Relaxed structures: amorphous Ta38Te62 oxide

A learned potential made each cell by melting and quenching, and DFT then relaxed it at 0 K.

A cell of the glass, with its volume free (O68Ta12Te19), relaxed in r2SCAN+rVV10:
99
Lattice="11.3475 0 0 0 11.3475 0 0 0 11.3475" pbc="T T T"
O 0.765 0.794 0.115
Ta 10.574 4.009 0.138
O 11.319 5.687 0.107
Ta 3.898 5.979 0.188
O 6.623 8.471 0.294
O 3.252 1.597 0.406
O 4.627 10.473 0.464
O 7.671 6.045 0.623
O 7.765 0.274 0.691
O 2.106 9.932 0.788
Te 4.923 0.918 0.981
O 3.386 4.334 1.039
O 0.432 3.047 1.176
O 2.469 7.103 1.286
Te 3.596 8.943 1.32
O 10.728 10.04 1.498
Te 8.997 1.26 1.643
Ta 0.461 6.963 1.592
Ta 1.753 1.633 1.709
O 9.502 4.43 1.705
Te 7.63 9.159 1.797
O 9.957 7.11 1.945
O 4.839 6.139 1.999
Ta 8.403 5.946 2.343
O 7.679 2.412 2.373
O 0.772 0.493 2.702
O 3.411 0.722 2.713
O 0.826 5.523 2.702
O 6.278 10.066 2.676
O 7.397 7.584 2.815
O 0.853 8.439 2.872
Te 3.866 4.806 2.977
O 5.078 3.344 3.056
O 9.174 0.206 3.179
O 1.832 2.952 3.234
O 7.229 4.826 3.391
Te 11.258 10.045 3.369
Te 0.205 3.849 3.687
Ta 6.857 3.101 3.986
O 9.651 8.975 4.145
Te 3.976 11.089 4.33
O 6.569 1.146 4.392
O 9.134 6.133 4.363
O 4.726 5.746 4.745
O 2.348 10.281 4.653
Te 7.638 10.944 4.748
O 11.104 2.199 5.005
O 8.455 3.086 5.163
O 0.957 4.707 5.158
Ta 9.317 7.607 5.386
O 3.752 1.196 5.6
O 5.64 3.314 5.709
O 8.955 0.458 5.87
O 11.128 7.19 5.907
Te 3.102 8.156 5.857
O 7.475 8.413 5.914
O 4.451 9.583 6.169
Te 9.738 2.14 6.268
O 6.521 10.808 6.285
Te 4.966 5.398 6.541
O 6.873 5.572 6.53
O 2.449 6.405 6.684
Te 5.142 1.795 6.832
Ta 0.656 5.679 6.807
O 4.815 7.389 6.806
O 10.179 4.736 7.031
O 11.182 10.664 7.077
O 2.051 8.869 7.23
Ta 6.165 9.041 7.154
O 8.997 7.111 7.356
Ta 8.447 5.318 7.597
Te 1.543 10.938 7.611
O 1.499 4.156 7.713
O 3.984 2.716 7.902
O 7.898 3.357 7.958
O 0.978 1.489 8.267
O 8.048 9.883 8.282
O 5.508 10.455 8.529
O 0.371 6.654 8.578
O 6.428 7.875 8.761
Te 9.635 9.014 8.847
O 7.697 1.096 9.089
Te 1.742 2.968 9.118
O 8.032 5.511 9.398
O 1.333 10.206 9.409
Te 1.73 7.528 9.526
Te 7.371 2.895 9.714
O 0.041 3.457 9.808
Te 6.75 10.909 9.866
O 2.493 5.873 10.168
O 8.814 7.933 10.156
O 10.063 10.313 10.21
Ta 7.054 7.033 10.38
O 5.569 1.084 10.472
O 5.45 5.828 10.479
O 8.949 3.03 10.711
O 0.558 8.13 10.985
O 4.093 8.017 11.105
Ta 0.426 10.346 11.166

A cell of the glass, with its volume free (O70Ta12Te20), relaxed in r2SCAN+rVV10:
102
Lattice="11.6199 0 0 0 11.6199 0 0 0 11.6199" pbc="T T T"
O 3.742 4.906 0.075
Te 3.238 8.778 0.147
O 6.097 9.844 0.326
Ta 10.697 0.785 0.428
O 11.307 2.538 0.401
O 9.653 4.899 0.472
O 0.612 5.003 0.757
O 3.48 10.545 0.813
Te 8.528 8.096 0.894
Te 2.897 3.482 0.99
O 6.917 3.817 1.03
O 10.248 7.372 1.19
O 1.903 8.016 1.211
O 4.537 2.615 1.336
O 7.494 6.584 1.268
O 6.269 0.498 1.354
O 9.483 11.143 1.545
Ta 10.846 5.605 1.93
Ta 5.142 10.739 1.997
O 4.585 8.703 2.129
Te 6.19 2.837 2.501
O 10.899 1.111 2.708
O 2.68 4.302 2.662
Te 0.775 8.571 2.805
O 8.518 8.632 2.804
O 0.426 6.714 2.995
O 4.139 0.284 3.107
O 10.79 4.026 3.063
O 8.131 3.144 3.306
O 5.462 4.407 3.276
O 9.174 5.812 3.269
Te 9.772 11.179 3.442
Te 0.62 2.361 3.557
O 3.688 6.492 3.61
O 6.099 10.293 3.604
O 2.307 8.859 3.806
O 1.841 0.938 3.872
O 6.255 7.357 4.035
Te 4.323 8.209 3.961
O 8.244 0.316 4.133
Ta 3.801 4.643 4.251
Te 9.133 4.246 4.394
Te 8.048 7.658 4.417
O 11.323 8.747 4.623
Ta 3.562 0.837 4.844
O 4.093 2.714 4.751
O 11.308 2.249 5.164
O 2.021 4.114 5.186
O 8.059 9.367 5.182
O 7.433 4.952 5.329
Ta 6.761 10.828 5.381
O 5.49 0.624 5.508
O 3.31 10.803 5.784
O 0.3 11.398 5.849
O 4.254 5.345 5.992
O 3.273 8.02 6.313
Te 0.316 9.445 6.285
O 5.617 9.656 6.344
O 2.308 1.587 6.406
O 10.152 9.855 6.715
Te 2.514 3.454 6.935
Ta 0.175 1.316 6.963
O 7.784 11.242 7.081
Ta 7.034 4.91 7.18
Ta 3.871 9.672 7.291
O 8.558 3.695 7.415
O 10.019 1.456 7.478
O 0.73 3.207 7.497
O 1.934 5.842 7.452
O 5.866 6.537 7.467
Ta 3.879 6.617 7.514
Te 0.043 5.957 7.749
O 11.547 7.791 7.721
O 8.507 8.51 8.021
O 5.874 3.806 8.134
O 2.243 10.252 8.179
Te 8.987 10.361 8.245
O 8.142 6.066 8.252
Te 5.455 1.031 8.505
O 4.181 8.175 8.596
O 4.742 10.911 8.56
O 0.574 0.443 8.662
O 3.881 1.884 8.88
Te 8.867 2.485 8.871
O 3.81 5.371 9.049
Te 7.243 7.527 9.107
O 10.475 3.235 9.442
O 0.054 5.714 9.613
O 7.437 10.151 9.634
Te 1.942 11.298 9.806
O 8.053 3.852 10.133
Te 4.874 4.27 10.089
O 1.667 3.421 10.263
O 6.016 0.885 10.371
O 6.123 5.647 10.504
O 1.905 9.464 10.537
O 8.433 6.969 10.588
O 9.501 0.93 10.709
Ta 0.078 4.048 10.724
Te 7.202 11.248 11.282
O 0.469 11.467 11.284
Ta 7.829 5.066 11.539

A cell of the glass, with its volume free (O68Ta12Te19), relaxed in r2SCAN+rVV10:
99
Lattice="11.4167 0 0 0 11.4167 0 0 0 11.4167" pbc="T T T"
O 3.049 9.386 0.058
Ta 7.245 1.82 0.226
O 5.566 9.387 0.157
O 8.668 3.079 0.271
O 7.935 5.658 0.468
Te 4.332 8.02 0.505
O 10.583 5.617 0.565
O 0.144 11.253 1.016
O 5.627 2.483 1.065
O 2.754 2.541 1.394
Te 0.688 9.284 1.388
O 4.059 0.123 1.477
O 1.3 4.49 1.841
O 7.539 0.939 1.919
O 0.965 7.412 2.107
O 10.323 9.145 2.125
Ta 4.287 2.123 2.345
Te 0.595 2.709 2.347
Ta 7.81 5.952 2.252
O 7.785 8.001 2.299
Ta 0.021 5.786 2.357
O 4.072 8.747 2.366
O 10.547 3.885 2.751
O 1.687 10.046 2.794
O 7.964 4.156 2.998
O 6.012 6.216 2.985
O 9.57 6.347 2.951
O 4.23 3.881 3.205
Ta 3.652 10.452 3.185
Te 9.071 8.633 3.519
O 8.453 10.436 3.502
O 5.592 10.66 3.495
O 10.634 1.439 3.635
Ta 7.047 0.428 3.724
O 3.284 0.953 3.732
O 5.703 1.84 3.778
O 1.527 2.862 3.954
O 0.468 5.826 4.297
Te 5.412 7.362 4.446
Te 9.085 3.54 4.451
Te 10.885 11.236 4.529
O 8.13 1.898 4.677
Te 5.179 3.913 4.845
O 3.477 9.91 4.993
O 7.094 7.575 5.207
O 1.111 0.3 5.305
O 4.655 5.783 5.259
Te 1.197 7.221 5.382
O 11.157 8.325 5.362
Ta 2.214 1.889 5.483
O 7.89 4.598 5.512
O 7.064 11.218 5.718
O 3.679 3.25 5.772
O 9.809 0.065 6.072
O 0.857 2.678 6.53
O 3.385 0.785 6.607
O 4.298 8.107 6.835
Te 4.035 10.393 6.784
Te 8.091 0.724 6.974
O 0.974 6.309 7.045
O 8.775 6.4 7.219
O 6.659 3.118 7.274
Te 8.345 8.208 7.276
O 2.211 9.879 7.27
O 9.576 3.493 7.368
Ta 7.927 4.683 7.488
O 6.226 5.624 7.756
O 6.108 0.688 8.043
Ta 11.136 2.614 8.142
O 3.497 5.749 8.118
O 6.667 8.234 8.102
Ta 5.021 7.024 8.166
O 8.283 10.575 8.205
O 10.519 0.949 8.496
Te 5.42 2.358 8.512
O 0.176 8.679 8.525
Te 1.768 5.328 8.65
O 1.534 2.285 8.897
Te 2.032 9.36 9.103
O 9.029 8.257 9.161
O 3.852 10.47 9.222
O 10.358 5.906 9.345
O 8.178 4.632 9.381
O 10.726 3.398 9.912
O 1.438 6.734 9.876
O 4.583 7.59 9.875
Te 10.864 7.588 9.925
O 1.217 10.929 9.902
O 6.54 2.667 9.974
Te 8.176 10.229 10.092
O 2.869 4.213 10.251
O 10.094 10.111 10.447
O 3.645 1.404 10.497
O 8.59 0.627 10.624
Te 11.03 0.369 10.665
Te 2.131 2.56 10.71
Ta 9.465 4.604 10.761
O 6.138 0.246 10.858
Ta 4.409 11.017 11.003

A cell of the glass, with its volume free (O68Ta12Te19), relaxed in r2SCAN+rVV10:
99
Lattice="11.3854 0 0 0 11.3854 0 0 0 11.3854" pbc="T T T"
O 4.61 9.793 0.069
O 2 10.697 0.209
O 5.665 2.936 0.365
O 4.012 5.56 0.51
Te 3.707 3.244 0.587
O 10.327 10.916 0.598
O 7.646 1.261 0.802
O 1.641 4.001 1.032
O 11 5.77 0.999
O 3.21 1.421 1.082
O 7.717 10.212 1.14
Te 7.326 3.404 1.218
Ta 3.678 10.885 1.243
O 1.054 8.095 1.463
O 6.507 5.118 1.728
O 5.31 0.235 1.955
O 10.713 2.342 2.023
O 5.686 7.663 1.968
Ta 4.846 5.951 2.081
Te 10.693 7.352 2.168
O 4.018 3.857 2.408
Te 7.118 0.23 2.505
O 3.017 9.768 2.616
Te 0.544 0.728 2.75
Te 0.347 3.778 2.688
Te 7.379 8.308 2.825
O 6.381 2.598 2.996
O 3.291 6.923 3.111
O 1.494 2.375 3.278
Ta 1.957 8.279 3.375
O 11.377 9.264 3.438
O 6.24 9.744 3.356
O 9.463 6.298 3.504
O 0.582 6.734 3.456
O 10.414 0.447 3.818
O 8.673 9.816 3.816
O 5.194 5.316 4.043
Ta 4.953 3.089 4.116
O 1.641 0.063 4.298
O 3.948 1.591 4.37
O 7.135 7.441 4.502
O 6.596 0.637 4.719
O 11.176 3.732 4.765
Te 10.257 10.009 4.784
O 3.205 4.212 5.191
O 7.905 4.716 5.238
O 1.895 8.434 5.227
Te 3.927 5.951 5.343
Ta 8.738 6.497 5.271
Te 6.283 10.411 5.494
O 4.395 10.518 5.54
O 9.687 8.172 5.616
Ta 2.895 0.452 5.662
Te 0.556 5.164 5.674
O 5.709 3.309 5.846
O 1.774 1.998 6.301
O 10.266 5.674 6.429
Ta 6.853 4.548 6.807
O 5.139 5.706 6.757
O 2.059 10.586 6.831
O 7.759 6.42 7.019
O 3.997 1.347 7.222
O 6.939 11.284 7.263
O 0.846 4.447 7.44
Ta 1.601 8.851 7.416
O 0.824 7.05 7.481
O 3.349 7.957 7.498
Te 2.851 2.848 7.584
O 7.88 3.151 7.664
O 11.11 9.481 7.682
Te 5.142 8.313 7.927
Te 9.289 9.153 8.044
O 4.853 10.132 8.437
Ta 11.209 5.848 8.598
O 9.649 7.377 8.632
O 10.746 2.579 8.735
Te 6.024 0.363 8.82
O 6.574 5.121 8.761
O 9.477 4.957 9.048
O 7.216 8.229 9.025
O 2.12 2.083 9.155
Ta 8.848 2.858 9.285
Ta 7.94 6.29 9.27
O 1.861 9.206 9.282
O 7.881 1.113 9.374
O 0.383 0.088 9.558
O 4.859 7.813 9.762
O 9.395 9.965 9.76
O 0.794 4.655 9.945
O 0.248 6.994 10.104
Te 0.406 1.898 10.171
O 6.797 10.536 10.162
Te 0.621 9.866 10.633
O 9.757 1.661 10.718
O 7.954 3.698 10.684
Te 6.224 8.739 10.86
O 7.751 6.647 11.017
Ta 8.763 11.346 11.105
Te 1.287 5.865 11.368
